Relaxed structures from a DFT study of Si in place of Zr at the 180° domain wall on (100) in polar orthorhombic (Pca21) ZrO2

They can include metastable forms and reference structures, such as a clean host or a free molecule. Learned potentials proposed many of the starting structures, and made any amorphous part.

The defect with the wall at one place (O128SiZr63), relaxed in r2SCAN+rVV10:
192
Lattice="5.0826 5.0604 0 -5.0826 5.0604 0 -0.0706 -0.079 42.0612" pbc="T T T"
Zr -4.982 4.969 0.163
Zr 0.101 4.969 0.163
O -2.784 5.827 0.611
O 2.299 5.827 0.611
O -1.24 3.437 1.266
O -1.24 8.497 1.266
O 1.3 3.626 1.372
O 1.3 8.687 1.373
O -0.454 0.786 1.963
O -0.454 5.847 1.963
Zr -2.423 4.924 2.458
Zr 2.66 4.924 2.458
Zr 0.072 2.58 2.788
Zr 0.072 7.641 2.788
O -3.096 6.669 3.265
O 1.987 6.669 3.265
O -1.177 3.958 3.872
O 3.906 3.958 3.872
O -3.722 3.938 4.017
O 1.361 3.938 4.017
O -0.592 1.584 4.559
O -0.592 6.644 4.559
Zr -2.458 2.565 5.083
Zr -2.458 7.625 5.083
Zr 0.083 4.918 5.417
Zr 0.083 9.978 5.417
O -3.143 5.907 5.931
O 1.939 5.907 5.931
O -1.184 3.537 6.482
O -1.184 8.597 6.482
O 1.356 3.544 6.658
O 1.356 8.604 6.658
O -0.612 0.843 7.19
O -0.612 5.903 7.19
Zr -2.46 4.91 7.721
Zr 2.622 4.91 7.721
Zr 0.076 2.557 8.048
Zr 0.077 7.617 8.049
O -3.161 6.618 8.575
O 1.923 6.619 8.575
O -1.19 3.925 9.111
O 3.892 3.925 9.11
O -3.731 3.921 9.298
O 1.352 3.922 9.296
O -0.623 1.555 9.822
O -0.622 6.615 9.822
Zr -2.469 2.544 10.358
Zr -2.469 7.605 10.357
Zr 0.07 4.904 10.683
Zr 0.071 9.965 10.683
O -3.167 5.896 11.216
O 1.913 5.897 11.216
O -1.194 3.527 11.743
O -1.194 8.587 11.741
O 1.346 3.527 11.934
O 1.346 8.59 11.937
O -0.633 0.833 12.457
O -0.634 5.893 12.457
Zr -2.473 4.896 12.995
Zr 2.61 4.894 12.995
Zr 0.065 2.539 13.318
Zr 0.067 7.599 13.319
O -3.183 6.596 13.854
O 1.907 6.599 13.854
O -1.201 3.903 14.379
O 3.884 3.904 14.372
O -3.741 3.899 14.583
O 1.341 3.906 14.571
O -0.642 1.535 15.095
O -0.639 6.591 15.09
Zr -2.48 2.525 15.634
Zr -2.478 7.587 15.631
Zr 0.056 4.887 15.952
Zr 0.065 9.953 15.96
O -3.174 5.879 16.495
O 1.884 5.89 16.494
O -1.207 3.515 17.014
O -1.198 8.575 16.993
O 1.334 3.505 17.204
O 1.338 8.586 17.239
O -0.652 0.828 17.73
O -0.653 5.875 17.737
Zr -2.476 4.877 18.286
Zr 2.6 4.876 18.265
Zr 0.048 2.531 18.585
Zr 0.069 7.572 18.599
O -3.227 6.559 19.133
O 1.913 6.588 19.136
O 3.877 3.867 19.593
O -1.211 3.874 19.658
O 1.325 3.906 19.825
O -3.75 3.844 19.932
O -0.64 1.528 20.401
O -0.664 6.565 20.371
Zr -2.46 2.499 20.936
Zr -2.512 7.555 20.889
Zr 0.08 4.898 21.235
Zr 0.04 9.925 21.244
O 1.961 5.836 21.729
O -3.125 5.767 21.776
O -1.316 8.671 22.129
O -1.29 3.644 22.335
O 1.28 3.434 22.403
O 1.142 8.361 22.747
O -0.489 0.779 23.049
O -0.283 6.013 23.094
Zr 2.707 4.731 23.472
Zr -2.603 4.955 23.632
Si 0.722 7.093 23.81
Zr 0.007 2.595 23.862
O 2.327 6.71 24.194
O -3.022 6.796 24.348
O -1.27 3.977 24.952
O 1.228 4.131 24.96
O 3.755 3.959 25.063
O -3.725 4.258 25.181
O 0.275 6.909 25.427
O -0.272 1.764 25.719
Zr 2.513 2.718 26.125
Zr -2.531 2.648 26.163
Zr -0.024 5.039 26.437
Zr -0.109 9.992 26.438
O 2.744 5.852 26.92
O -1.958 5.986 26.891
O 1.212 3.538 27.53
O -1.303 3.65 27.642
O 1.247 8.54 27.608
O -1.31 8.72 27.709
O 0.596 0.875 28.189
O 0.472 5.912 28.254
Zr -2.608 4.98 28.718
Zr 2.423 4.98 28.77
Zr -0.058 2.611 29.066
Zr -0.066 7.696 29.103
O -1.973 6.708 29.585
O 3.15 6.703 29.558
O -3.882 4.025 30.169
O 1.18 3.99 30.151
O -1.347 3.992 30.296
O 3.731 3.983 30.332
O 0.591 1.633 30.849
O 0.629 6.683 30.85
Zr -2.608 2.628 31.373
Zr 2.459 2.608 31.382
Zr -0.078 4.968 31.708
Zr -0.073 10.028 31.713
O -1.929 5.955 32.23
O 3.148 5.962 32.227
O 1.185 3.592 32.772
O 1.191 8.644 32.779
O -1.351 3.593 32.943
O -1.354 8.654 32.954
O 0.617 0.897 33.487
O 0.605 5.952 33.489
Zr -2.619 4.958 34.016
Zr 2.46 4.964 34.011
Zr -0.081 2.607 34.344
Zr -0.082 7.668 34.344
O -1.935 6.675 34.869
O 3.149 6.678 34.867
O -3.898 3.977 35.409
O 1.185 3.976 35.406
O -1.357 3.981 35.577
O 3.724 3.981 35.579
O 0.598 1.613 36.131
O 0.6 6.673 36.132
Zr -2.625 2.601 36.646
Zr 2.457 2.602 36.645
Zr -0.084 4.953 36.98
Zr -0.084 10.013 36.98
O -1.95 5.934 37.501
O 3.131 5.934 37.501
O 1.181 3.58 38.045
O 1.181 8.64 38.046
O -1.365 3.561 38.188
O -1.365 8.621 38.189
O 0.553 0.849 38.796
O 0.553 5.909 38.796
Zr -2.614 4.938 39.275
Zr 2.469 4.938 39.275
Zr -0.119 2.595 39.605
Zr -0.119 7.655 39.605
O -2.089 6.733 40.098
O 2.994 6.733 40.098
O -3.841 3.892 40.689
O 1.241 3.892 40.689
O -1.301 4.082 40.794
O 3.781 4.082 40.794
O 0.241 1.692 41.45
O 0.241 6.752 41.45
Zr -2.642 2.549 41.899
Zr 2.44 2.549 41.9

The defect with the wall at one place (O128SiZr63), relaxed in r2SCAN+rVV10:
192
Lattice="5.0826 5.0604 0 -5.0826 5.0604 0 -0.0706 -0.079 42.0612" pbc="T T T"
Zr -4.955 4.963 0.163
Zr 0.128 4.963 0.163
O -2.761 5.822 0.604
O 2.322 5.821 0.604
O -1.217 3.437 1.262
O -1.217 8.497 1.262
O 1.323 3.623 1.369
O 1.324 8.683 1.369
O -0.433 0.786 1.956
O -0.433 5.847 1.956
Zr -2.406 4.927 2.457
Zr 2.676 4.928 2.457
Zr 0.087 2.582 2.787
Zr 0.087 7.643 2.787
O -3.082 6.673 3.258
O 2.001 6.673 3.258
O -1.165 3.963 3.868
O 3.917 3.963 3.868
O -3.713 3.944 4.014
O 1.37 3.943 4.014
O -0.586 1.591 4.552
O -0.586 6.651 4.552
Zr -2.451 2.574 5.082
Zr -2.452 7.635 5.082
Zr 0.086 4.926 5.416
Zr 0.086 9.986 5.416
O -3.144 5.919 5.924
O 1.938 5.919 5.924
O -1.187 3.55 6.479
O -1.186 8.611 6.479
O 1.354 3.557 6.656
O 1.354 8.618 6.657
O -0.617 0.858 7.183
O -0.618 5.919 7.183
Zr -2.468 4.929 7.721
Zr 2.614 4.929 7.721
Zr 0.066 2.574 8.049
Zr 0.066 7.634 8.048
O -3.174 6.636 8.57
O 1.91 6.637 8.57
O -1.205 3.945 9.108
O 3.878 3.945 9.106
O -3.747 3.941 9.296
O 1.335 3.942 9.296
O -0.644 1.577 9.816
O -0.643 6.636 9.815
Zr -2.489 2.568 10.359
Zr -2.489 7.629 10.358
Zr 0.047 4.927 10.684
Zr 0.048 9.987 10.684
O -3.197 5.924 11.212
O 1.883 5.925 11.212
O -1.223 3.556 11.741
O -1.222 8.616 11.736
O 1.317 3.557 11.936
O 1.317 8.619 11.938
O -0.667 0.866 12.449
O -0.669 5.924 12.45
Zr -2.508 4.929 12.998
Zr 2.577 4.928 12.996
Zr 0.027 2.571 13.319
Zr 0.029 7.63 13.321
O -3.228 6.625 13.853
O 1.864 6.628 13.854
O -1.242 3.937 14.377
O 3.844 3.937 14.362
O -3.783 3.933 14.585
O 1.298 3.938 14.579
O -0.696 1.57 15.085
O -0.692 6.62 15.083
Zr -2.526 2.562 15.637
Zr 2.558 2.562 15.635
Zr 0.006 4.92 15.957
Zr 0.016 9.997 15.96
O -3.236 5.927 16.502
O 1.817 5.939 16.501
O -1.262 3.558 17.017
O -1.25 8.623 16.97
O 1.28 3.55 17.227
O 1.286 8.629 17.239
O -0.722 0.885 17.721
O -0.727 5.922 17.728
Zr -2.536 4.92 18.294
Zr 2.542 4.921 18.274
Zr -0.024 2.584 18.611
Zr 0.01 7.61 18.577
O -3.314 6.585 19.163
O 1.831 6.617 19.158
O 3.823 3.892 19.538
O -1.284 3.927 19.671
O -3.812 3.889 19.92
O 1.253 3.946 19.878
O -0.743 1.562 20.391
O -0.748 6.608 20.36
Zr 2.513 2.541 20.9
Zr -2.555 2.534 20.953
Zr -0.004 9.977 21.217
Zr 0.003 4.995 21.289
O -3.219 5.838 21.849
O 1.829 5.893 21.774
O 3.645 3.779 22.01
O -1.327 3.656 22.326
O 1.235 3.491 22.5
O 1.05 8.462 22.709
O -0.71 0.918 23.015
O -0.572 6.18 23.114
Zr 2.635 4.851 23.491
Zr -2.593 4.836 23.588
Zr 0.049 2.546 23.892
Si 0.235 7.392 24.023
O 1.808 6.636 24.348
O -3.316 6.516 24.515
O -1.072 8.594 24.518
O -1.169 3.898 24.95
O -3.72 3.858 25.129
O 1.46 3.934 25.082
O -0.332 6.685 25.621
O -0.699 1.448 25.702
Zr -2.283 7.604 26.043
Zr -2.502 2.493 26.191
Zr 0.121 4.852 26.49
Zr -4.74 4.984 26.493
O -2.637 5.739 26.852
O 2.061 5.788 27.009
O -1.164 8.815 27.49
O 1.361 3.339 27.612
O -1.204 3.517 27.599
O 1.351 8.415 27.705
O -0.178 5.759 28.329
O 0.433 0.726 28.362
Zr 2.562 4.84 28.762
Zr -2.448 4.941 28.774
Zr 0.04 2.556 29.089
Zr -0.03 7.645 29.096
O 3.109 6.641 29.52
O -2.134 6.812 29.535
O -3.757 4.028 30.216
O 1.292 4.033 30.179
O -1.237 3.911 30.304
O 3.859 3.927 30.286
O 0.626 6.682 30.822
O 0.591 1.665 30.93
Zr -2.546 2.582 31.357
Zr 2.515 2.588 31.404
Zr -5.064 4.936 31.712
Zr -0.001 4.933 31.718
O -1.885 5.908 32.192
O 3.182 5.899 32.205
O 1.253 3.563 32.795
O 1.264 8.596 32.793
O -1.282 3.563 32.936
O -1.28 8.625 32.936
O 0.671 0.853 33.5
O 0.657 5.926 33.479
Zr -2.555 4.923 34.013
Zr 2.528 4.938 34.008
Zr -0.021 2.579 34.346
Zr -0.017 7.646 34.344
O -1.886 6.655 34.851
O 3.199 6.659 34.857
O -3.838 3.96 35.413
O 1.241 3.959 35.406
O -1.299 3.957 35.571
O 3.783 3.959 35.568
O 0.646 1.597 36.133
O 0.65 6.654 36.127
Zr -2.574 2.584 36.646
Zr 2.508 2.584 36.64
Zr -0.034 4.934 36.979
Zr -0.035 9.995 36.981
O -1.907 5.915 37.492
O 3.176 5.914 37.494
O 1.227 3.562 38.042
O 1.226 8.622 38.044
O -1.32 3.546 38.183
O -1.321 8.606 38.181
O 0.591 0.833 38.794
O 0.592 5.894 38.792
Zr -2.573 4.926 39.273
Zr 2.509 4.925 39.273
Zr -0.081 2.581 39.603
Zr -0.081 7.642 39.603
O -2.057 6.724 40.093
O 3.025 6.724 40.093
O -3.808 3.885 40.685
O 1.274 3.885 40.685
O -1.268 4.073 40.788
O 3.815 4.073 40.788
O 0.268 1.687 41.448
O 0.268 6.747 41.447
Zr -2.614 2.544 41.897
Zr 2.469 2.544 41.897

The defect with the wall at one place (O128SiZr63), relaxed in r2SCAN+rVV10:
192
Lattice="5.0826 5.0604 0 -5.0826 5.0604 0 -0.0706 -0.079 42.0612" pbc="T T T"
Zr 0.097 4.938 0.169
Zr 0.097 9.998 0.169
O -2.779 5.805 0.607
O 2.303 5.804 0.607
O -1.236 3.424 1.267
O -1.236 8.484 1.267
O 1.306 3.607 1.37
O 1.306 8.668 1.37
O -0.447 0.774 1.963
O -0.447 5.835 1.963
Zr -2.421 4.919 2.461
Zr 2.662 4.919 2.461
Zr 0.077 2.571 2.79
Zr 0.077 7.631 2.79
O -3.087 6.669 3.262
O 1.996 6.669 3.262
O -1.168 3.962 3.869
O 3.914 3.962 3.869
O -3.716 3.941 4.012
O 1.366 3.941 4.012
O -0.586 1.592 4.556
O -0.586 6.652 4.556
Zr -2.448 2.581 5.084
Zr -2.448 7.641 5.084
Zr 0.094 4.929 5.416
Zr 0.094 9.99 5.416
O -3.134 5.924 5.923
O 1.948 5.924 5.923
O -1.174 3.558 6.479
O -1.174 8.619 6.478
O 1.369 3.567 6.652
O 1.369 8.627 6.652
O -0.597 0.87 7.183
O -0.598 5.93 7.183
Zr -2.449 4.944 7.719
Zr 2.633 4.944 7.719
Zr 0.089 2.586 8.046
Zr 0.089 7.646 8.046
O -3.143 6.657 8.567
O 1.94 6.657 8.567
O -1.173 3.968 9.104
O 3.909 3.968 9.102
O -3.716 3.963 9.286
O 1.366 3.963 9.287
O -0.608 1.602 9.813
O -0.608 6.662 9.813
Zr -2.451 2.6 10.354
Zr -2.45 7.66 10.353
Zr -4.993 4.954 10.678
Zr 0.09 4.955 10.678
O -3.152 5.953 11.204
O 1.93 5.954 11.204
O -1.175 3.587 11.734
O -1.175 8.648 11.731
O 1.368 3.591 11.925
O 1.367 8.65 11.924
O -0.611 0.9 12.443
O -0.612 5.958 12.444
Zr -2.454 4.968 12.988
Zr 2.631 4.967 12.988
Zr 0.087 2.608 13.311
Zr 0.087 7.665 13.312
O -3.156 6.675 13.841
O 1.928 6.673 13.844
O -1.174 3.987 14.366
O 3.909 3.984 14.355
O -3.717 3.984 14.557
O 1.365 3.984 14.567
O -0.623 1.618 15.072
O -0.619 6.673 15.078
Zr -2.452 2.622 15.622
Zr 2.631 2.62 15.625
Zr -4.993 4.984 15.94
Zr 0.089 4.973 15.951
O -3.162 5.981 16.482
O 1.911 5.991 16.491
O -1.177 3.612 17.003
O -1.171 8.68 16.967
O 1.369 3.617 17.219
O 1.368 8.669 17.191
O -0.628 0.94 17.703
O -0.63 5.985 17.716
Zr -2.455 4.985 18.26
Zr 2.636 4.992 18.262
Zr 0.076 2.631 18.607
Zr 0.096 7.679 18.557
O -3.178 6.678 19.14
O 1.899 6.668 19.168
O 3.923 3.97 19.547
O -1.174 4.017 19.646
O -3.707 4.003 19.802
O 1.365 4.012 19.881
O -0.644 1.636 20.347
O -0.624 6.7 20.382
Zr 2.641 2.631 20.907
Zr -2.472 2.656 20.926
Zr -4.97 4.978 21.172
Zr 0.139 5.048 21.24
O 1.911 6.011 21.851
O -3.214 6.063 21.864
O 3.78 3.844 22.08
O -1.153 3.713 22.275
O -3.715 3.64 22.411
O 1.373 3.652 22.536
O -0.672 1.004 22.922
O -0.72 6.154 23.081
Zr -2.531 4.856 23.523
Zr 2.776 4.967 23.52
Zr 0.178 2.58 23.784
Si -0.1 7.077 24.265
O 1.493 6.669 24.443
O -3.318 6.548 24.515
O -0.924 8.511 24.629
O -1.059 3.769 24.93
O 1.548 3.96 25.15
O -3.532 4.023 25.204
O -1.003 1.167 25.451
O -0.731 6.38 25.663
Zr -2.484 2.513 26.149
Zr -2.446 7.554 26.172
Zr -4.918 4.874 26.438
Zr 0.147 4.753 26.552
O -3.192 5.906 27.086
O 1.853 5.89 27.086
O -1.16 8.606 27.458
O -1.176 3.456 27.561
O 1.379 3.446 27.724
O 1.363 8.535 27.72
O -0.498 0.761 28.311
O -0.541 5.805 28.344
Zr -2.466 4.874 28.811
Zr 2.656 4.896 28.778
Zr 0.126 2.503 29.14
Zr 0.146 7.566 29.104
O 2.289 6.73 29.541
O -2.842 6.715 29.558
O -1.254 8.818 30.221
O -1.265 3.78 30.26
O -3.809 4.096 30.281
O 1.283 4.105 30.266
O 0.212 1.668 31.018
O 0.259 6.73 30.996
Zr -2.646 2.535 31.427
Zr 2.433 2.545 31.418
Zr -0.077 4.878 31.735
Zr -0.086 9.925 31.744
O -2.077 5.81 32.168
O 2.994 5.79 32.166
O 1.192 3.459 32.835
O 1.194 8.518 32.841
O -1.35 3.519 32.948
O -1.348 8.575 32.942
O 0.54 0.762 33.53
O 0.541 5.826 33.532
Zr -2.637 4.875 34.027
Zr 2.443 4.872 34.03
Zr -0.091 2.523 34.361
Zr -0.089 7.583 34.364
O -1.977 6.615 34.848
O 3.105 6.614 34.845
O -3.906 3.911 35.436
O 1.174 3.909 35.434
O -1.364 3.905 35.579
O 3.718 3.905 35.578
O 0.575 1.552 36.146
O 0.576 6.612 36.147
Zr -2.637 2.54 36.656
Zr 2.445 2.539 36.656
Zr -0.093 4.883 36.992
Zr -0.092 9.943 36.992
O -1.968 5.867 37.493
O 3.115 5.867 37.493
O 1.176 3.519 38.059
O 1.177 8.579 38.059
O -1.372 3.503 38.191
O -1.372 8.563 38.19
O 0.538 0.792 38.802
O 0.537 5.852 38.802
Zr -2.619 4.892 39.282
Zr 2.464 4.893 39.282
Zr -0.121 2.546 39.613
Zr -0.121 7.606 39.613
O -2.102 6.693 40.095
O 2.98 6.693 40.095
O -3.845 3.856 40.696
O 1.238 3.856 40.695
O -1.304 4.043 40.793
O 3.779 4.043 40.793
O 0.226 1.66 41.456
O 0.226 6.721 41.456
Zr -2.637 2.526 41.904
Zr 2.446 2.526 41.904

The defect with the wall at one place (O128SiZr63), relaxed in r2SCAN+rVV10:
192
Lattice="5.0826 5.0604 0 -5.0826 5.0604 0 -0.0706 -0.079 42.0612" pbc="T T T"
Zr 0.069 4.973 0.165
Zr 0.069 10.034 0.165
O -2.811 5.833 0.616
O 2.272 5.833 0.616
O -1.266 3.44 1.269
O -1.266 8.5 1.269
O 1.273 3.631 1.375
O 1.273 8.691 1.375
O -0.478 0.79 1.968
O -0.478 5.85 1.967
Zr -2.445 4.925 2.462
Zr 2.638 4.925 2.462
Zr 0.053 2.582 2.792
Zr 0.053 7.642 2.792
O -3.113 6.671 3.272
O 1.97 6.671 3.272
O -1.192 3.959 3.877
O 3.89 3.959 3.878
O -3.737 3.939 4.021
O 1.346 3.939 4.021
O -0.603 1.584 4.567
O -0.603 6.645 4.567
Zr -2.468 2.566 5.089
Zr -2.468 7.626 5.089
Zr 0.076 4.918 5.424
Zr 0.076 9.979 5.424
O -3.146 5.904 5.938
O 1.937 5.904 5.938
O -1.187 3.535 6.489
O -1.188 8.595 6.49
O 1.353 3.541 6.662
O 1.353 8.602 6.662
O -0.608 0.84 7.203
O -0.608 5.9 7.203
Zr -2.458 4.905 7.728
Zr 2.624 4.905 7.728
Zr 0.083 2.554 8.058
Zr 0.083 7.614 8.058
O -3.145 6.621 8.582
O 1.937 6.62 8.582
O -1.182 3.921 9.122
O 3.901 3.921 9.123
O -3.722 3.922 9.296
O 1.361 3.922 9.297
O -0.595 1.555 9.844
O -0.596 6.616 9.844
Zr -2.454 2.541 10.364
Zr -2.455 7.602 10.364
Zr 0.093 4.897 10.696
Zr 0.092 9.957 10.696
O -3.127 5.877 11.217
O 1.957 5.876 11.216
O -1.173 3.519 11.758
O -1.173 8.578 11.76
O 1.367 3.511 11.921
O 1.367 8.57 11.92
O -0.571 0.805 12.502
O -0.57 5.866 12.503
Zr -2.444 4.88 12.999
Zr 2.638 4.878 12.999
Zr 0.108 2.535 13.33
Zr 0.107 7.598 13.329
O -3.079 6.637 13.826
O 2 6.632 13.826
O -1.179 3.876 14.401
O -1.179 8.938 14.408
O -3.721 3.935 14.519
O 1.361 3.934 14.525
O -0.453 1.581 15.189
O -0.448 6.65 15.193
Zr -2.448 2.503 15.622
Zr -2.442 7.568 15.624
Zr 0.126 4.854 15.945
Zr 0.135 9.914 15.95
O -2.768 5.707 16.342
O 2.292 5.709 16.361
O 1.282 3.279 17.086
O -1.257 3.595 17.096
O 1.277 8.333 17.077
O -1.261 8.678 17.122
O 0.307 0.649 17.837
O 0.278 5.698 17.843
Zr -2.647 4.839 18.241
Zr 2.421 4.838 18.256
Zr -0.065 2.5 18.562
Zr -0.077 7.556 18.572
O -2.063 6.632 18.999
O 3.063 6.604 19.006
O -3.881 3.884 19.617
O 1.198 3.892 19.663
O -1.338 3.864 19.784
O 3.744 3.814 19.876
O 0.607 6.587 20.346
O 0.569 1.539 20.373
Zr 2.431 2.475 20.879
Zr 2.482 7.542 20.861
Zr -0.092 4.879 21.188
Zr -0.043 9.893 21.213
O 3.112 5.734 21.726
O -1.988 5.821 21.653
O 1.309 8.653 22.134
O 1.277 3.587 22.303
O -1.304 3.449 22.391
O -1.112 8.35 22.719
O 0.561 0.841 22.969
O 0.323 5.995 22.98
Zr -2.72 4.78 23.452
Zr 2.555 4.861 23.568
Zr -0.071 2.571 23.831
Si -0.538 7.126 23.818
O -2.048 6.61 24.299
O 3.078 6.655 24.328
O 1.135 4.05 24.888
O -1.378 3.939 25.011
O -3.869 4.184 25.019
O 3.634 3.967 25.133
O 0.287 6.857 25.312
O 0.522 1.69 25.633
Zr -2.741 2.671 26.038
Zr 2.38 2.648 26.168
Zr -0.176 5 26.418
Zr 4.94 4.966 26.419
O 2.996 5.999 26.942
O -1.999 5.981 26.955
O 1.1 3.633 27.503
O 1.099 8.634 27.531
O -1.426 3.634 27.633
O 3.639 3.639 27.714
O 0.517 6.016 28.123
O 0.541 0.916 28.212
Zr -2.701 4.979 28.735
Zr 2.376 5.021 28.722
Zr -0.157 2.634 29.055
Zr -0.159 7.71 29.079
O -2.005 6.691 29.592
O 3.082 6.716 29.589
O -3.971 4.014 30.145
O 1.104 4.013 30.114
O -1.431 4.006 30.301
O 3.649 4.006 30.322
O 0.532 1.646 30.841
O 0.556 6.683 30.818
Zr -2.688 2.631 31.375
Zr 2.385 2.627 31.366
Zr -0.149 4.982 31.696
Zr 4.932 4.987 31.704
O -1.995 5.978 32.229
O 3.085 5.979 32.232
O 1.116 3.609 32.759
O 1.115 8.664 32.764
O -1.422 3.607 32.942
O -1.424 8.668 32.949
O 0.551 0.911 33.481
O 0.547 5.973 33.473
Zr -2.685 4.975 34.008
Zr 2.395 4.975 34.008
Zr -0.146 2.62 34.338
Zr -0.147 7.682 34.337
O -1.993 6.684 34.866
O 3.091 6.686 34.865
O -3.958 3.985 35.401
O 1.124 3.984 35.4
O -1.417 3.992 35.576
O 3.665 3.991 35.578
O 0.543 1.622 36.126
O 0.545 6.68 36.124
Zr -2.68 2.609 36.642
Zr 2.403 2.609 36.643
Zr -0.137 4.962 36.977
Zr 4.946 4.962 36.977
O -2 5.944 37.499
O 3.082 5.944 37.499
O 1.132 3.589 38.043
O 1.132 8.649 38.043
O -1.413 3.568 38.188
O -1.413 8.629 38.189
O 0.509 0.857 38.793
O 0.509 5.918 38.793
Zr -2.657 4.945 39.274
Zr 2.425 4.945 39.274
Zr -0.161 2.602 39.605
Zr -0.161 7.663 39.605
O -2.126 6.737 40.099
O 2.956 6.737 40.098
O -3.878 3.897 40.69
O 1.204 3.897 40.69
O -1.339 4.087 40.796
O 3.744 4.087 40.797
O 0.206 1.694 41.45
O 0.207 6.755 41.45
Zr -2.674 2.554 41.902
Zr 2.409 2.554 41.902
